Relaxed surfaces of SiTiSe (P4/nmm)

Miller indices refer to the conventional cell with roughly a = 3.5 Å, c = 8.1 Å. A slab's termination, or an adsorbate's site, needn't be the most stable one. Unless it was free, the lattice is the bulk crystal's, which may come from another functional.

A (001) slab (4 Se, 4 Si and 4 Ti atoms), relaxed in r2SCAN:
12
Lattice="3.4223 0 0 0 3.4223 0 0 0 29.8645" pbc="T T F"
Se 2.567 2.567 7.331
Ti 0.856 0.856 8.426
Si 2.567 0.856 10.455
Si 0.856 2.567 10.455
Ti 2.567 2.567 12.485
Se 0.856 0.856 13.554
Se 2.567 2.567 16.311
Ti 0.856 0.856 17.379
Si 2.567 0.856 19.41
Si 0.856 2.567 19.41
Ti 2.567 2.567 21.438
Se 0.856 0.856 22.533
